Relaxed structures from a DFT study of an ordered alloy with Ge on 1 of 8 Si sites in Si (Fd-3m); neutral Si7Ge cell of symmetry P-43m, in tension along [111]

They can include metastable forms, forms that only their symmetry keeps from distorting, and reference structures, such as a clean host or a free molecule. Many lattices were held, and may come from another functional.

The crystal with its guest (Si7Ge), relaxed in r2SCAN with its tensile strain held at 1% and its other strains free:
{"group": "R3m", "cell": {"a": 7.717, "c": 9.561}, "sites": [["Ge", "3a", 0, 0, 0.0007], ["Si", "3a", 0, 0, 0.2522], ["Si", "9b", 0.0034, 0.5017, 0.2486], ["Si", "9b", 0.1667, 0.3334, 0.3337]]}

The crystal with its guest (Si7Ge), relaxed in r2SCAN with its tensile strain held at 2.5% and its other strains free:
{"group": "R3m", "cell": {"a": 7.699, "c": 9.703}, "sites": [["Ge", "3a", 0, 0, 0.0015], ["Si", "3a", 0, 0, 0.2517], ["Si", "9b", 0.0033, 0.5016, 0.248], ["Si", "9b", 0.1668, 0.3335, 0.3343]]}

The crystal with its guest (Si7Ge), relaxed in r2SCAN with its tensile strain held at 5% and its other strains free:
{"group": "R3m", "cell": {"a": 7.675, "c": 9.939}, "sites": [["Ge", "3a", 0, 0, 0.0022], ["Si", "3a", 0, 0, 0.2509], ["Si", "9b", 0.0034, 0.5017, 0.2473], ["Si", "9b", 0.1667, 0.3335, 0.335]]}

The crystal with its guest (Si7Ge), relaxed in r2SCAN with its tensile strain held at 7.5% and its other strains free:
{"group": "R3m", "cell": {"a": 7.653, "c": 10.176}, "sites": [["Ge", "3a", 0, 0, 0.0032], ["Si", "3a", 0, 0, 0.2508], ["Si", "9b", 0.0032, 0.5016, 0.2467], ["Si", "9b", 0.1669, 0.3338, 0.3353]]}

The crystal with its guest (Si7Ge), relaxed in r2SCAN with its tensile strain held at 10% and its other strains free:
{"group": "R3m", "cell": {"a": 7.638, "c": 10.413}, "sites": [["Ge", "3a", 0, 0, 0.0036], ["Si", "3a", 0, 0, 0.2506], ["Si", "9b", 0.0032, 0.5016, 0.2465], ["Si", "9b", 0.1669, 0.3338, 0.3354]]}

The crystal with its guest (Si7Ge), relaxed in r2SCAN with its tensile strain held at 12.5% and its other strains free:
{"group": "R3m", "cell": {"a": 7.627, "c": 10.649}, "sites": [["Ge", "3a", 0, 0, 0.0036], ["Si", "3a", 0, 0, 0.2509], ["Si", "9b", 0.0032, 0.5016, 0.2466], ["Si", "9b", 0.167, 0.334, 0.3352]]}

The crystal with its guest (Si7Ge), relaxed in r2SCAN with its tensile strain held at 15% and its other strains free:
{"group": "R3m", "cell": {"a": 7.62, "c": 10.886}, "sites": [["Ge", "3a", 0, 0, 0.0033], ["Si", "3a", 0, 0, 0.2514], ["Si", "9b", 0.0032, 0.5016, 0.2471], ["Si", "9b", 0.167, 0.3341, 0.3347]]}

The crystal with its guest (Si7Ge), relaxed in r2SCAN with its tensile strain held at 20% and its other strains free:
{"group": "R3m", "cell": {"a": 7.598, "c": 11.359}, "sites": [["Ge", "3a", 0, 0, 0.0012], ["Si", "3a", 0, 0, 0.2524], ["Si", "9b", 0.0036, 0.5018, 0.249], ["Si", "9b", 0.167, 0.334, 0.3331]]}

The crystal with its guest (Si7Ge), relaxed in r2SCAN with its tensile strain held at 22.5% and its other strains free:
{"group": "R3m", "cell": {"a": 7.601, "c": 11.596}, "sites": [["Ge", "3a", 0, 0, 0], ["Si", "3a", 0, 0, 0.254], ["Si", "9b", 0.0033, 0.5017, 0.2504], ["Si", "9b", 0.1672, 0.3343, 0.3316]]}

The crystal with its guest (Si7Ge), relaxed in r2SCAN with its tensile strain held at 17.5% and its other strains free:
{"group": "R3m", "cell": {"a": 7.61, "c": 11.123}, "sites": [["Ge", "3a", 0, 0, 0.0027], ["Si", "3a", 0, 0, 0.2521], ["Si", "9b", 0.0033, 0.5016, 0.2479], ["Si", "9b", 0.1671, 0.3341, 0.3339]]}

The crystal with its guest (Si7Ge), relaxed in r2SCAN with its tensile strain held at 21.25% and its other strains free:
{"group": "R3m", "cell": {"a": 7.602, "c": 11.478}, "sites": [["Ge", "3a", 0, 0, 0.0008], ["Si", "3a", 0, 0, 0.2534], ["Si", "9b", 0.0033, 0.5017, 0.2496], ["Si", "9b", 0.1671, 0.3342, 0.3323]]}

The crystal with its guest (Si7Ge), relaxed in r2SCAN with its tensile strain held at 18.81% and its other strains free:
{"group": "R3m", "cell": {"a": 7.606, "c": 11.247}, "sites": [["Ge", "3a", 0, 0, 0.0023], ["Si", "3a", 0, 0, 0.2526], ["Si", "9b", 0.0033, 0.5017, 0.2484], ["Si", "9b", 0.1671, 0.3341, 0.3333]]}

The crystal with its guest (Si7Ge), relaxed in PBEsol with its tensile strain held at 1% and its other strains free:
{"group": "R3m", "cell": {"a": 7.709, "c": 9.553}, "sites": [["Ge", "3a", 0, 0, 0.0006], ["Si", "3a", 0, 0, 0.2521], ["Si", "9b", 0.0034, 0.5017, 0.2486], ["Si", "9b", 0.1667, 0.3334, 0.3338]]}

The crystal with its guest (Si7Ge), relaxed in PBEsol with its tensile strain held at 2.5% and its other strains free:
{"group": "R3m", "cell": {"a": 7.69, "c": 9.695}, "sites": [["Ge", "3a", 0, 0, 0.0016], ["Si", "3a", 0, 0, 0.2516], ["Si", "9b", 0.0033, 0.5016, 0.2479], ["Si", "9b", 0.1668, 0.3335, 0.3344]]}

The crystal with its guest (Si7Ge), relaxed in PBEsol with its tensile strain held at 5% and its other strains free:
{"group": "R3m", "cell": {"a": 7.661, "c": 9.932}, "sites": [["Ge", "3a", 0, 0, 0.0029], ["Si", "3a", 0, 0, 0.2511], ["Si", "9b", 0.0031, 0.5016, 0.2469], ["Si", "9b", 0.1669, 0.3338, 0.3351]]}

The crystal with its guest (Si7Ge), relaxed in PBEsol with its tensile strain held at 7.5% and its other strains free:
{"group": "R3m", "cell": {"a": 7.636, "c": 10.168}, "sites": [["Ge", "3a", 0, 0, 0.0037], ["Si", "3a", 0, 0, 0.2505], ["Si", "9b", 0.0031, 0.5016, 0.2463], ["Si", "9b", 0.167, 0.3339, 0.3357]]}

The crystal with its guest (Si7Ge), relaxed in PBEsol with its tensile strain held at 10% and its other strains free:
{"group": "R3m", "cell": {"a": 7.615, "c": 10.405}, "sites": [["Ge", "3a", 0, 0, 0.0043], ["Si", "3a", 0, 0, 0.2505], ["Si", "9b", 0.0032, 0.5016, 0.2458], ["Si", "9b", 0.167, 0.334, 0.3359]]}

The crystal with its guest (Si7Ge), relaxed in PBEsol with its tensile strain held at 12.5% and its other strains free:
{"group": "R3m", "cell": {"a": 7.596, "c": 10.641}, "sites": [["Ge", "3a", 0, 0, 0.0046], ["Si", "3a", 0, 0, 0.2505], ["Si", "9b", 0.0032, 0.5016, 0.2456], ["Si", "9b", 0.1671, 0.3342, 0.336]]}

The crystal with its guest (Si7Ge), relaxed in PBEsol with its tensile strain held at 15% and its other strains free:
{"group": "R3m", "cell": {"a": 7.585, "c": 10.878}, "sites": [["Ge", "3a", 0, 0, 0.0043], ["Si", "3a", 0, 0, 0.2509], ["Si", "9b", 0.0033, 0.5016, 0.2459], ["Si", "9b", 0.1672, 0.3344, 0.3357]]}

The crystal with its guest (Si7Ge), relaxed in PBEsol with its tensile strain held at 20% and its other strains free:
{"group": "R3m", "cell": {"a": 7.559, "c": 11.351}, "sites": [["Ge", "3a", 0, 0, 0.0033], ["Si", "3a", 0, 0, 0.2519], ["Si", "9b", 0.0034, 0.5017, 0.2471], ["Si", "9b", 0.1672, 0.3344, 0.3345]]}

The crystal with its guest (Si7Ge), relaxed in PBEsol with its tensile strain held at 22.5% and its other strains free:
{"group": "R3m", "cell": {"a": 7.538, "c": 11.587}, "sites": [["Ge", "3a", 0, 0, 0.0025], ["Si", "3a", 0, 0, 0.2526], ["Si", "9b", 0.0035, 0.5018, 0.2481], ["Si", "9b", 0.1672, 0.3343, 0.3336]]}

The crystal with its guest (Si7Ge), relaxed in PBEsol with its tensile strain held at 17.5% and its other strains free:
{"group": "R3m", "cell": {"a": 7.572, "c": 11.114}, "sites": [["Ge", "3a", 0, 0, 0.004], ["Si", "3a", 0, 0, 0.2515], ["Si", "9b", 0.0033, 0.5016, 0.2465], ["Si", "9b", 0.1672, 0.3344, 0.335]]}

The crystal with its guest (Si7Ge), relaxed in PBEsol with its tensile strain held at 18.7% and its other strains free:
{"group": "R3m", "cell": {"a": 7.566, "c": 11.228}, "sites": [["Ge", "3a", 0, 0, 0.0036], ["Si", "3a", 0, 0, 0.2516], ["Si", "9b", 0.0034, 0.5017, 0.2469], ["Si", "9b", 0.1672, 0.3344, 0.3347]]}

The crystal with its guest (Si7Ge), relaxed in RPBE with its tensile strain held at 1% and its other strains free:
{"group": "R3m", "cell": {"a": 7.81, "c": 9.676}, "sites": [["Ge", "3a", 0, 0, 0.0006], ["Si", "3a", 0, 0, 0.2527], ["Si", "9b", 0.0041, 0.502, 0.2485], ["Si", "9b", 0.1667, 0.3334, 0.3337]]}

The crystal with its guest (Si7Ge), relaxed in RPBE with its tensile strain held at 2.5% and its other strains free:
{"group": "R3m", "cell": {"a": 7.794, "c": 9.82}, "sites": [["Ge", "3a", 0, 0, 0.0014], ["Si", "3a", 0, 0, 0.2523], ["Si", "9b", 0.004, 0.502, 0.2479], ["Si", "9b", 0.1668, 0.3335, 0.3342]]}

The crystal with its guest (Si7Ge), relaxed in RPBE with its tensile strain held at 5% and its other strains free:
{"group": "R3m", "cell": {"a": 7.77, "c": 10.059}, "sites": [["Ge", "3a", 0, 0, 0.0023], ["Si", "3a", 0, 0, 0.2517], ["Si", "9b", 0.004, 0.502, 0.2471], ["Si", "9b", 0.1668, 0.3336, 0.3349]]}

The crystal with its guest (Si7Ge), relaxed in RPBE with its tensile strain held at 7.5% and its other strains free:
{"group": "R3m", "cell": {"a": 7.751, "c": 10.299}, "sites": [["Ge", "3a", 0, 0, 0.0031], ["Si", "3a", 0, 0, 0.2515], ["Si", "9b", 0.0039, 0.502, 0.2466], ["Si", "9b", 0.1669, 0.3338, 0.3352]]}

The crystal with its guest (Si7Ge), relaxed in RPBE with its tensile strain held at 10% and its other strains free:
{"group": "R3m", "cell": {"a": 7.737, "c": 10.538}, "sites": [["Ge", "3a", 0, 0, 0.0034], ["Si", "3a", 0, 0, 0.2515], ["Si", "9b", 0.0039, 0.5019, 0.2464], ["Si", "9b", 0.167, 0.3339, 0.3353]]}

The crystal with its guest (Si7Ge), relaxed in RPBE with its tensile strain held at 12.5% and its other strains free:
{"group": "R3m", "cell": {"a": 7.728, "c": 10.778}, "sites": [["Ge", "3a", 0, 0, 0.0034], ["Si", "3a", 0, 0, 0.2518], ["Si", "9b", 0.0039, 0.5019, 0.2466], ["Si", "9b", 0.167, 0.334, 0.335]]}

The crystal with its guest (Si7Ge), relaxed in RPBE with its tensile strain held at 15% and its other strains free:
{"group": "R3m", "cell": {"a": 7.721, "c": 11.017}, "sites": [["Ge", "3a", 0, 0, 0.003], ["Si", "3a", 0, 0, 0.2523], ["Si", "9b", 0.0039, 0.502, 0.2471], ["Si", "9b", 0.1671, 0.3341, 0.3344]]}

The crystal with its guest (Si7Ge), relaxed in RPBE with its tensile strain held at 20% and its other strains free:
{"group": "R3m", "cell": {"a": 7.704, "c": 11.496}, "sites": [["Ge", "3a", 0, 0, 0.0015], ["Si", "3a", 0, 0, 0.2541], ["Si", "9b", 0.0042, 0.5021, 0.2489], ["Si", "9b", 0.1672, 0.3343, 0.3326]]}

The crystal with its guest (Si7Ge), relaxed in RPBE with its tensile strain held at 22.5% and its other strains free:
{"group": "R3m", "cell": {"a": 7.709, "c": 11.736}, "sites": [["Ge", "3a", 0, 0, 0.9999], ["Si", "3a", 0, 0, 0.2556], ["Si", "9b", 0.0042, 0.5021, 0.2505], ["Si", "9b", 0.1672, 0.3344, 0.331]]}

The crystal with its guest (Si7Ge), relaxed in RPBE with its tensile strain held at 17.5% and its other strains free:
{"group": "R3m", "cell": {"a": 7.711, "c": 11.257}, "sites": [["Ge", "3a", 0, 0, 0.0025], ["Si", "3a", 0, 0, 0.253], ["Si", "9b", 0.0041, 0.502, 0.2479], ["Si", "9b", 0.1671, 0.3342, 0.3337]]}
